Relaxed structures from a DFT study of interstitial H near the interface of SiO2 on Si(001) (model 2)

They can include metastable forms and reference structures, such as a clean host or a free molecule. Learned potentials proposed many of the starting structures, and made any amorphous part.

A periodic cell (H7O84Si167, net moment 1 μB), relaxed in r2SCAN:
258
Lattice="12.1738 0 0 0 12.1738 0 0.0833 -0.0539 29.9199" pbc="T T T"
H 12.095 8.176 0.012
Si 9.044 7.002 0.225
H 8.131 11.185 0.398
O 7.868 8.056 0.622
Si 4.075 5.263 0.667
Si 6.716 10.736 0.676
Si 1.033 0.461 0.916
H 3.499 1.369 0.982
O 8.509 5.662 0.959
O 3.782 6.809 1.043
Si 10.017 3.096 1.058
Si 11.159 7.757 1.077
Si 4.899 1.821 1.212
Si 0.007 4.111 1.23
O 2.139 11.463 1.17
Si 11.041 11.693 1.36
O 2.993 9.12 1.9
Si 7.259 8.83 1.971
Si 8.698 4.648 2.244
Si 5.989 0.09 2.306
Si 1.139 2.384 2.345
Si 9.854 1.207 2.407
Si 4.718 3.801 2.382
Si 3.514 7.652 2.424
Si 12.044 6.085 2.47
Si 10.97 9.64 2.458
Si 2.511 10.569 2.499
Si 6.722 4.289 3.548
Si 5.561 7.974 3.518
Si 7.883 0.659 3.611
Si 8.991 9.201 3.611
Si 2.96 3.034 3.717
Si 1.777 6.691 3.722
Si 4.275 11.518 3.723
Si 10.25 5.486 3.818
Si 0.605 10.228 3.831
Si 11.59 1.823 3.85
Si 6.103 6.126 4.918
Si 3.632 1.196 5.038
Si 7.289 2.481 4.98
Si 9.632 7.373 5.046
Si 4.923 9.699 5.035
Si 8.47 11.007 5.01
Si 10.935 3.671 5.148
Si 2.374 4.861 5.077
Si 12.185 12.122 5.122
Si 1.195 8.444 5.184
Si 4.272 5.492 6.338
Si 1.841 0.585 6.443
Si 5.476 1.842 6.372
Si 9.085 3.042 6.427
Si 7.845 6.715 6.405
Si 3.08 9.1 6.422
Si 6.691 10.365 6.411
Si 10.309 11.549 6.41
Si 0.585 4.274 6.49
Si 11.481 7.897 6.456
Si 6.08 0.016 7.749
Si 4.864 3.67 7.738
Si 9.717 1.206 7.768
Si 1.214 2.414 7.794
Si 8.485 4.884 7.769
Si 12.123 6.095 7.828
Si 3.656 7.28 7.769
Si 7.27 8.539 7.776
Si 10.92 9.742 7.793
Si 2.453 10.932 7.783
Si 7.904 0.589 9.121
Si 11.555 1.787 9.136
Si 3.047 3.042 9.127
Si 6.674 4.262 9.136
Si 1.813 6.717 9.137
Si 5.451 7.928 9.139
Si 9.094 9.127 9.137
Si 0.6 10.341 9.128
Si 4.271 11.58 9.125
Si 10.301 5.465 9.163
Si 3.65 1.21 10.502
Si 7.274 2.397 10.474
Si 10.924 3.608 10.481
Si 2.428 4.878 10.472
Si 6.085 6.11 10.485
Si 9.714 7.322 10.501
Si 1.206 8.541 10.519
Si 4.855 9.766 10.497
Si 8.514 10.954 10.502
Si 12.177 12.142 10.525
Si 9.1 2.966 11.828
Si 0.587 4.254 11.803
Si 4.261 5.487 11.827
Si 1.844 0.57 11.886
Si 5.47 1.798 11.876
Si 7.898 6.735 11.862
Si 11.531 7.943 11.868
Si 3.031 9.189 11.873
Si 6.682 10.375 11.851
Si 10.348 11.508 11.886
Si 1.24 2.446 13.15
Si 8.486 4.83 13.105
Si 12.111 6.075 13.143
Si 3.677 7.339 13.149
Si 9.698 1.141 13.223
Si 4.892 3.664 13.188
Si 7.339 8.606 13.227
Si 10.968 9.725 13.334
Si 6.021 12.133 13.272
Si 2.419 10.948 13.354
Si 1.793 6.738 14.389
Si 11.59 1.799 14.459
Si 3.072 3.043 14.512
Si 6.729 4.271 14.543
Si 10.258 5.429 14.476
Si 5.508 7.96 14.519
Si 7.856 0.521 14.608
Si 9.125 9.163 14.712
Si 0.591 10.347 14.772
Si 4.255 11.506 14.757
Si 2.53 4.983 15.707
Si 10.963 3.603 15.789
Si 6.343 6.206 15.828
Si 7.386 2.445 15.865
Si 9.391 7.113 15.882
Si 12.145 0.144 16.022
Si 3.66 1.288 15.972
Si 1.153 8.351 15.979
Si 4.848 9.573 16.119
Si 8.476 10.982 16.16
O 7.856 6.658 16.455
Si 0.596 4.489 16.967
Si 4.213 6.034 17.043
Si 11.481 7.292 17.129
Si 10.092 0.27 17.244
Si 5.556 1.988 17.214
Si 9.344 2.598 17.187
Si 3.206 8.226 17.296
Si 1.788 0.914 17.351
Si 6.736 9.958 17.547
O 12.111 5.86 17.623
O 5.302 3.327 18.107
H 2.163 11.96 18.243
O 6.018 0.851 18.276
Si 1.449 3 18.521
O 11.335 8.111 18.523
O 9.133 3.364 18.654
Si 4.255 4.403 18.713
O 3.008 8.546 18.907
Si 6.029 11.605 19.032
O 2.875 3.611 19.057
O 9.878 10.163 19.223
Si 7.276 8.386 19.34
O 8.828 7.831 19.409
Si 10.481 11.655 19.395
O 6.251 7.114 19.496
Si 10.23 8.635 19.55
O 4.55 11.375 19.668
O 0.473 2.909 19.82
O 12.059 11.668 19.839
O 4.864 4.935 20.119
Si 8.9 3.211 20.248
O 7.08 11.694 20.273
O 7.882 1.99 20.53
Si 2.945 8.338 20.509
H 7.066 9.189 20.568
O 9.664 0.099 20.658
Si 5.378 6.366 20.657
O 2.33 0.042 20.797
O 1.446 7.906 20.946
Si 8.13 0.474 21.031
O 10.303 2.89 20.982
O 8.249 4.515 20.968
O 4.078 7.279 21.011
O 10.955 8.61 20.988
Si 3.649 11.279 20.996
Si 0.752 12.089 21.149
Si 11.884 2.722 21.218
O 3.236 9.743 21.241
Si 12.197 7.872 21.711
O 0.142 1.269 21.783
O 11.753 6.324 21.806
O 6.319 6.01 21.944
O 0.119 3.795 22.341
Si 7.354 4.805 22.298
O 0.684 10.927 22.251
O 4.503 11.737 22.287
H 7.954 0.341 22.481
O 6.592 3.431 22.742
Si 12.042 5.25 22.962
O 0.1 8.593 23.178
Si 12.217 10.179 23.504
O 8.28 5.231 23.571
O 1.212 5.724 23.707
O 10.706 10.762 23.686
Si 4.585 0.032 23.82
O 4.962 1.599 23.801
Si 6.161 2.632 24.082
O 10.861 5.319 24.052
O 3.145 11.94 24.53
Si 9.453 4.805 24.611
O 7.393 1.797 24.743
O 9.584 3.188 24.706
O 5.718 11.421 24.652
O 0.942 10.476 24.833
O 8.231 10.674 24.825
O 3.361 5.119 24.916
Si 9.764 11.121 24.947
O 5.688 6.357 24.968
O 6.356 8.914 24.964
O 5.638 3.733 25.136
Si 1.782 5.306 25.138
O 9.742 0.551 25.211
Si 8.872 1.917 25.395
Si 6.739 10.426 25.385
Si 4.845 5.079 25.489
Si 2.36 10.915 25.489
O 1.129 3.875 25.576
O 3.283 9.636 25.847
Si 6.111 7.621 25.881
O 9.221 5.457 26.081
O 10.448 10.167 26.087
O 1.454 6.504 26.184
O 7.452 7.293 26.715
O 0.478 1.507 26.826
O 2.931 2.274 26.766
Si 1.426 2.859 26.805
O 4.913 7.909 26.928
O 2.028 11.56 26.944
O 8.741 2.247 26.97
O 6.669 10.575 27.015
O 4.742 5.142 27.104
H 3.689 2.677 27.206
Si 8.316 6.052 27.287
O 12.157 8.441 27.328
Si 3.757 8.969 27.261
Si 11.211 9.724 27.401
Si 1.207 7.329 27.547
Si 0.923 0.23 27.725
O 7.319 4.871 27.786
O 2.494 8.224 27.938
O 11.877 11.234 27.98
O 5.527 2.936 28.102
O 1.086 3.683 28.131
Si 5.79 4.539 28.173
O 5.422 0.32 28.261
O 4.375 10.075 28.267
O 9.583 0.276 28.39
Si 5.78 10.9 28.372
Si 8.923 1.767 28.486
O 9.187 6.621 28.532
O 10.15 9.776 28.643
O 0.914 6.248 28.711
Si 5.898 1.662 29.05
O 1.256 0.723 29.213
O 7.511 1.62 29.236
Si 10.417 11.321 29.163
O 9.822 2.786 29.348
Si 1.298 4.757 29.306
O 5.468 5.17 29.612
O 2.881 4.696 29.709

A periodic cell (H7O84Si167, charge -1), relaxed in r2SCAN:
258
Lattice="12.1738 0 0 0 12.1738 0 0.0833 -0.0539 29.9199" pbc="T T T"
Si 9.27 7.057 0.079
H 0.234 8.287 0.172
Si 6.93 10.82 0.237
O 8.931 5.557 0.631
H 6.519 9.449 0.59
Si 4.087 5.229 0.683
Si 0.898 0.368 0.825
O 8.104 7.97 0.798
H 3.529 1.222 1.079
Si 9.9 3.183 1.145
O 3.763 6.755 1.1
Si 11.328 7.81 1.064
Si 4.925 1.729 1.178
Si 12.151 4.109 1.241
O 2.006 11.382 1.174
Si 10.841 11.636 1.284
O 3.009 9.069 1.944
Si 6.145 12.141 2.133
Si 8.632 5.013 2.215
Si 1.1 2.322 2.282
Si 9.872 1.212 2.45
Si 4.754 3.722 2.366
Si 7.753 7.577 2.417
Si 12.077 6.082 2.493
Si 3.546 7.61 2.471
Si 10.974 9.633 2.494
Si 2.502 10.533 2.486
Si 6.755 4.27 3.543
Si 7.918 0.585 3.596
Si 5.62 7.864 3.563
Si 4.369 11.453 3.599
Si 2.952 2.965 3.661
Si 10.28 5.474 3.848
Si 1.803 6.652 3.763
Si 9.102 9.017 3.753
Si 11.623 1.778 3.861
Si 0.622 10.187 3.853
Si 7.295 2.417 4.949
Si 3.688 1.124 4.964
Si 6.09 6.03 4.99
Si 4.966 9.656 4.998
Si 8.493 10.917 4.997
Si 10.974 3.63 5.138
Si 2.399 4.785 5.071
Si 0.039 12.082 5.129
Si 9.746 7.286 5.207
Si 1.226 8.406 5.213
Si 5.494 1.786 6.348
Si 1.899 0.525 6.41
Si 9.105 2.985 6.396
Si 4.273 5.407 6.38
Si 7.867 6.642 6.443
Si 3.129 9.063 6.409
Si 6.712 10.312 6.407
Si 10.326 11.495 6.399
Si 0.614 4.218 6.492
Si 11.569 7.841 6.555
Si 6.098 12.14 7.739
Si 9.738 1.156 7.753
Si 1.257 2.351 7.779
Si 4.881 3.588 7.753
Si 8.505 4.806 7.78
Si 3.679 7.235 7.769
Si 7.285 8.486 7.782
Si 10.947 9.71 7.816
Si 2.491 10.887 7.779
Si 12.185 6.018 7.877
Si 7.923 0.546 9.112
Si 11.584 1.735 9.12
Si 3.065 2.981 9.142
Si 6.693 4.196 9.145
Si 5.47 7.878 9.148
Si 9.111 9.085 9.14
Si 0.633 10.31 9.136
Si 4.298 11.533 9.13
Si 10.325 5.406 9.171
Si 1.857 6.669 9.169
Si 3.669 1.155 10.514
Si 7.293 2.342 10.482
Si 10.953 3.551 10.48
Si 2.462 4.825 10.487
Si 6.105 6.056 10.486
Si 9.732 7.276 10.495
Si 1.228 8.502 10.525
Si 4.871 9.719 10.503
Si 8.527 10.912 10.501
Si 12.199 12.105 10.53
Si 9.121 2.92 11.827
Si 0.608 4.211 11.805
Si 4.287 5.442 11.838
Si 1.861 0.53 11.897
Si 5.486 1.753 11.883
Si 7.916 6.695 11.856
Si 11.545 7.903 11.864
Si 3.047 9.154 11.883
Si 6.696 10.335 11.853
Si 10.363 11.47 11.883
Si 8.507 4.793 13.097
Si 12.127 6.036 13.141
Si 9.71 1.1 13.225
Si 1.255 2.407 13.16
Si 4.91 3.62 13.194
Si 3.692 7.3 13.153
Si 7.353 8.564 13.226
Si 10.979 9.686 13.333
Si 6.031 12.091 13.276
Si 2.43 10.91 13.369
Si 1.803 6.707 14.39
Si 11.596 1.764 14.461
Si 3.086 3.008 14.519
Si 6.746 4.246 14.532
Si 10.272 5.398 14.475
Si 5.52 7.928 14.521
Si 7.861 0.492 14.608
Si 9.134 9.131 14.712
Si 0.595 10.313 14.779
Si 4.268 11.473 14.766
Si 2.54 4.953 15.705
Si 10.969 3.571 15.787
Si 6.352 6.173 15.828
Si 7.395 2.429 15.853
Si 9.401 7.081 15.883
Si 12.14 0.112 16.025
Si 3.67 1.254 15.982
Si 1.159 8.317 15.985
Si 4.861 9.539 16.123
Si 8.479 10.953 16.156
O 7.867 6.623 16.454
Si 0.605 4.457 16.96
Si 4.218 6.002 17.044
Si 11.486 7.259 17.14
Si 10.082 0.247 17.242
Si 5.571 1.976 17.209
Si 9.344 2.576 17.188
Si 1.786 0.877 17.346
Si 3.212 8.201 17.3
Si 6.749 9.928 17.549
O 12.12 5.825 17.622
O 5.301 3.293 18.131
O 6.096 0.829 18.228
H 2.141 11.906 18.221
Si 1.445 2.963 18.514
O 11.33 8.071 18.536
O 9.127 3.344 18.65
Si 4.247 4.375 18.72
O 3.009 8.536 18.903
Si 6.021 11.595 19.003
O 2.868 3.577 19.057
O 9.853 10.129 19.194
Si 7.279 8.361 19.348
O 8.829 7.798 19.43
Si 10.43 11.629 19.396
O 6.238 7.101 19.483
O 4.495 11.412 19.54
Si 10.228 8.614 19.561
O 0.44 2.877 19.786
O 12.002 11.655 19.84
O 4.834 4.937 20.122
Si 8.881 3.197 20.247
O 7.013 11.684 20.289
O 7.858 1.977 20.512
Si 2.957 8.369 20.515
H 7.065 9.171 20.571
O 2.266 0.036 20.705
O 9.599 0.058 20.653
Si 5.365 6.366 20.656
Si 3.623 11.335 20.896
Si 8.075 0.464 21.039
O 10.286 2.878 20.98
O 8.227 4.503 20.954
O 4.078 7.295 21.012
O 1.457 7.971 20.968
O 10.962 8.636 20.991
Si 0.71 12.081 21.139
Si 11.871 2.723 21.203
O 3.291 9.788 21.203
Si 12.205 7.911 21.735
O 0.121 1.271 21.774
O 11.773 6.358 21.793
O 6.312 6.011 21.929
O 4.487 11.922 22.114
O 0.669 10.93 22.245
O 0.142 3.825 22.28
Si 7.351 4.811 22.298
H 7.902 0.356 22.487
O 6.608 3.444 22.772
Si 12.05 5.265 22.94
O 0.094 8.625 23.2
O 8.283 5.269 23.545
Si 12.218 10.215 23.538
Si 4.569 0.109 23.68
O 1.196 5.753 23.712
O 10.721 10.796 23.742
O 4.932 1.673 23.779
O 10.847 5.289 23.999
Si 6.125 2.69 24.126
O 5.735 11.441 24.383
O 3.139 11.961 24.365
Si 9.442 4.812 24.591
O 9.528 3.196 24.709
O 8.221 10.667 24.668
O 7.324 1.859 24.847
O 6.299 8.946 24.837
O 0.958 10.539 24.835
O 5.58 6.425 24.901
O 3.261 5.194 25.05
Si 9.731 11.118 24.985
O 5.558 3.814 25.128
O 9.663 0.556 25.226
Si 1.675 5.387 25.2
Si 6.713 10.466 25.191
Si 2.388 11.017 25.437
Si 8.835 1.936 25.451
Si 4.778 5.161 25.515
O 0.992 3.965 25.612
Si 6.054 7.685 25.798
O 3.302 9.728 25.779
O 9.219 5.503 26.037
O 1.294 6.613 26.189
O 10.306 10.173 26.165
O 7.418 7.343 26.586
O 2.919 2.486 26.66
O 0.465 1.561 26.826
Si 1.37 2.927 26.81
O 6.598 10.717 26.794
O 2.168 11.778 26.84
O 4.904 8.015 26.884
O 8.797 2.267 27.026
O 4.8 5.298 27.125
Si 8.327 6.166 27.217
Si 3.735 9.069 27.208
H 3.62 2.77 27.256
O 12.032 8.5 27.459
Si 11.135 9.87 27.517
Si 1.118 7.444 27.575
Si 0.919 0.223 27.658
O 7.361 5.002 27.816
O 12.024 11.196 27.778
O 2.452 8.334 27.864
O 5.357 0.498 28.032
O 5.507 3.076 28.092
O 1.065 3.724 28.162
Si 5.829 4.663 28.188
O 4.378 10.202 28.179
Si 5.755 11.089 28.159
O 9.238 6.847 28.37
O 9.38 0.193 28.488
Si 8.894 1.74 28.544
O 0.963 6.308 28.736
O 10.017 9.792 28.704
Si 5.833 1.746 28.967
O 1.271 0.686 29.169
O 7.431 1.715 29.229
Si 1.3 4.802 29.329
O 9.799 2.716 29.443
Si 9.381 11.085 29.534
O 5.496 5.235 29.649
O 2.894 4.68 29.716

A periodic cell (H7O84Si167, net moment 1 μB), relaxed in r2SCAN:
258
Lattice="12.1738 0 0 0 12.1738 0 0.0833 -0.0539 29.9199" pbc="T T T"
Si 9.062 7.141 0.011
H 12.147 8.304 0.047
Si 7.161 9.616 0.128
H 8.358 10.796 0.179
Si 4.125 5.227 0.713
Si 0.998 0.49 0.823
Si 9.954 3.267 0.999
Si 11.126 7.885 1.03
H 3.616 1.123 1.068
O 8.316 6.219 1.139
Si 12.158 4.197 1.209
O 3.943 6.779 1.167
O 2.041 11.466 1.193
Si 5.02 1.543 1.33
Si 10.956 11.829 1.353
O 2.96 9.139 1.897
Si 8.59 4.908 2.13
Si 1.095 2.419 2.295
Si 9.782 1.366 2.43
Si 4.736 3.655 2.352
Si 11.987 6.179 2.436
Si 3.502 7.689 2.459
Si 6.873 9.595 2.462
Si 10.882 9.75 2.465
Si 2.458 10.585 2.511
Si 6.09 11.93 2.502
Si 6.682 4.353 3.51
Si 7.875 0.702 3.702
Si 2.92 3.054 3.689
Si 1.725 6.744 3.709
Si 5.429 8.12 3.693
Si 8.936 9.297 3.68
Si 11.57 1.874 3.839
Si 10.201 5.538 3.776
Si 0.545 10.256 3.838
Si 4.189 11.546 3.816
Si 6.061 6.181 4.918
Si 7.262 2.563 4.988
Si 2.339 4.898 5.042
Si 9.582 7.413 5.039
Si 12.149 -0.006 5.122
Si 3.565 1.25 5.066
Si 10.907 3.729 5.123
Si 8.48 11.082 5.112
Si 1.139 8.478 5.196
Si 4.784 9.781 5.206
Si 4.225 5.534 6.33
Si 5.437 1.904 6.365
Si 9.065 3.099 6.426
Si 7.806 6.757 6.41
Si 1.786 0.63 6.465
Si 0.554 4.326 6.472
Si 11.429 7.925 6.46
Si 2.965 9.136 6.52
Si 6.651 10.428 6.454
Si 10.312 11.604 6.472
Si 4.821 3.717 7.741
Si 6.043 0.085 7.767
Si 9.693 1.269 7.79
Si 1.165 2.468 7.8
Si 8.455 4.929 7.775
Si 12.091 6.129 7.834
Si 3.605 7.299 7.797
Si 7.229 8.58 7.789
Si 10.896 9.769 7.818
Si 2.383 10.991 7.836
Si 7.874 0.64 9.133
Si 3.008 3.077 9.132
Si 6.641 4.299 9.136
Si 5.413 7.957 9.149
Si 9.059 9.159 9.147
Si 4.235 11.624 9.139
Si 11.524 1.838 9.162
Si 10.271 5.5 9.173
Si 1.772 6.731 9.162
Si 0.553 10.372 9.175
Si 12.133 0.008 10.547
Si 3.614 1.246 10.514
Si 7.242 2.441 10.486
Si 10.891 3.65 10.502
Si 2.393 4.898 10.492
Si 6.056 6.14 10.492
Si 9.686 7.355 10.508
Si 1.181 8.563 10.538
Si 4.823 9.799 10.502
Si 8.48 10.99 10.505
Si 9.068 2.997 11.841
Si 0.556 4.277 11.822
Si 4.236 5.508 11.834
Si 1.814 0.593 11.897
Si 5.44 1.828 11.883
Si 7.872 6.761 11.866
Si 11.504 7.963 11.877
Si 3.007 9.212 11.884
Si 6.653 10.4 11.854
Si 10.31 11.537 11.898
Si 8.462 4.86 13.115
Si 9.663 1.167 13.233
Si 1.209 2.464 13.161
Si 4.869 3.688 13.196
Si 12.086 6.098 13.158
Si 3.655 7.36 13.154
Si 7.316 8.629 13.229
Si 5.996 -0.017 13.275
Si 10.945 9.747 13.337
Si 2.395 10.968 13.364
Si 1.773 6.758 14.395
Si 11.561 1.809 14.462
Si 3.048 3.057 14.513
Si 6.711 4.287 14.549
Si 10.236 5.447 14.489
Si 5.489 7.971 14.52
Si 7.83 0.537 14.618
Si 9.107 9.178 14.711
Si 0.568 10.361 14.778
Si 4.238 11.516 14.76
Si 2.513 4.997 15.704
Si 10.942 3.613 15.788
Si 6.327 6.219 15.833
Si 7.371 2.464 15.872
Si 9.373 7.133 15.893
Si 12.12 0.156 16.023
Si 3.641 1.298 15.966
Si 1.136 8.366 15.987
Si 4.84 9.578 16.122
Si 8.466 10.99 16.159
O 7.838 6.676 16.46
Si 0.581 4.496 16.959
Si 4.2 6.032 17.043
Si 11.467 7.303 17.142
Si 5.537 1.993 17.208
Si 9.336 2.599 17.191
Si 10.079 0.269 17.262
Si 1.769 0.92 17.338
Si 3.197 8.224 17.287
Si 6.748 9.932 17.535
O 12.093 5.863 17.614
O 5.272 3.317 18.119
O 6.013 0.835 18.237
H 2.13 11.956 18.221
Si 1.428 3 18.508
O 11.333 8.099 18.547
O 9.149 3.365 18.656
Si 4.232 4.401 18.721
O 3.005 8.511 18.898
Si 6.016 11.585 18.986
O 2.844 3.62 19.06
O 9.866 10.148 19.221
O 8.834 7.819 19.446
Si 7.28 8.369 19.355
Si 10.461 11.639 19.419
O 6.262 7.093 19.512
O 4.508 11.319 19.539
Si 10.235 8.629 19.58
O 0.424 2.884 19.779
O 12.035 11.638 19.87
O 4.846 4.929 20.123
Si 8.895 3.193 20.246
O 7.034 11.686 20.25
O 7.869 1.972 20.491
Si 2.943 8.31 20.501
H 7.054 9.19 20.567
O 2.329 0.035 20.73
O 9.623 0.068 20.673
Si 5.383 6.348 20.672
O 1.45 7.86 20.93
Si 3.64 11.256 20.894
Si 8.086 0.46 21.018
O 10.289 2.866 20.999
O 8.228 4.492 20.951
O 4.09 7.275 21.019
O 10.978 8.628 21.009
Si 11.878 2.71 21.204
O 3.213 9.735 21.197
Si 0.766 12.078 21.151
Si 12.216 7.868 21.726
O 0.158 1.265 21.771
O 11.73 6.333 21.829
O 6.315 5.972 21.957
O 4.577 11.718 22.115
O 0.153 3.802 22.289
Si 7.361 4.769 22.302
O 0.764 10.941 22.278
H 7.887 0.343 22.465
O 6.624 3.391 22.769
Si 12.067 5.237 22.953
O 0.187 8.593 23.181
O 8.331 5.186 23.539
Si 0.143 10.175 23.535
O 5.059 1.466 23.72
O 1.241 5.726 23.679
O 10.81 10.739 23.718
Si 4.675 12.083 23.672
Si 6.184 2.546 24.08
O 10.899 5.24 24.058
O 5.784 11.194 24.43
O 3.237 11.826 24.366
O 9.609 3.073 24.614
Si 9.486 4.692 24.567
O 8.306 10.552 24.629
O 7.405 1.734 24.781
O 3.375 5.163 24.939
O 6.508 8.696 24.892
O 1.033 10.467 24.869
Si 9.805 11.035 24.941
O 5.788 6.166 25.011
O 5.556 3.579 25.137
Si 1.792 5.348 25.133
O 9.731 0.46 25.225
Si 6.831 10.25 25.191
Si 8.903 1.843 25.385
Si 4.84 4.956 25.524
Si 2.482 10.919 25.456
O 1.12 3.934 25.586
O 3.371 9.613 25.818
Si 6.205 7.46 25.877
O 9.214 5.26 26.057
O 1.447 6.562 26.15
O 10.385 10.1 26.132
O 3.048 2.477 26.625
O 0.596 1.546 26.785
Si 1.501 2.912 26.785
O 7.499 7.114 26.787
O 6.762 10.463 26.812
O 2.311 11.731 26.848
O 4.969 7.821 26.859
O 8.825 2.22 26.956
O 4.751 4.991 27.14
Si 3.833 8.904 27.206
H 3.722 2.576 27.306
Si 8.344 5.824 27.29
O 12.182 8.482 27.35
Si 11.317 9.849 27.41
Si 1.215 7.379 27.524
Si 1.058 0.224 27.62
O 12.138 11.214 27.688
O 7.317 4.665 27.795
O 2.557 8.21 27.905
O 5.473 2.767 28.23
O 1.194 3.692 28.152
Si 5.783 4.375 28.213
O 4.518 9.986 28.207
Si 5.994 10.67 28.239
O 5.805 0.097 28.41
O 9.457 0.197 28.41
Si 8.98 1.764 28.482
O 9.312 6.247 28.528
O 0.929 6.285 28.687
O 10.283 9.821 28.682
O 1.347 0.703 29.143
Si 6.013 1.528 29.169
O 7.608 1.783 29.321
O 9.957 2.742 29.312
Si 1.32 4.809 29.298
Si 9.86 11.194 29.438
O 8.08 8.274 29.523
O 5.495 5.091 29.625
O 2.879 4.787 29.782
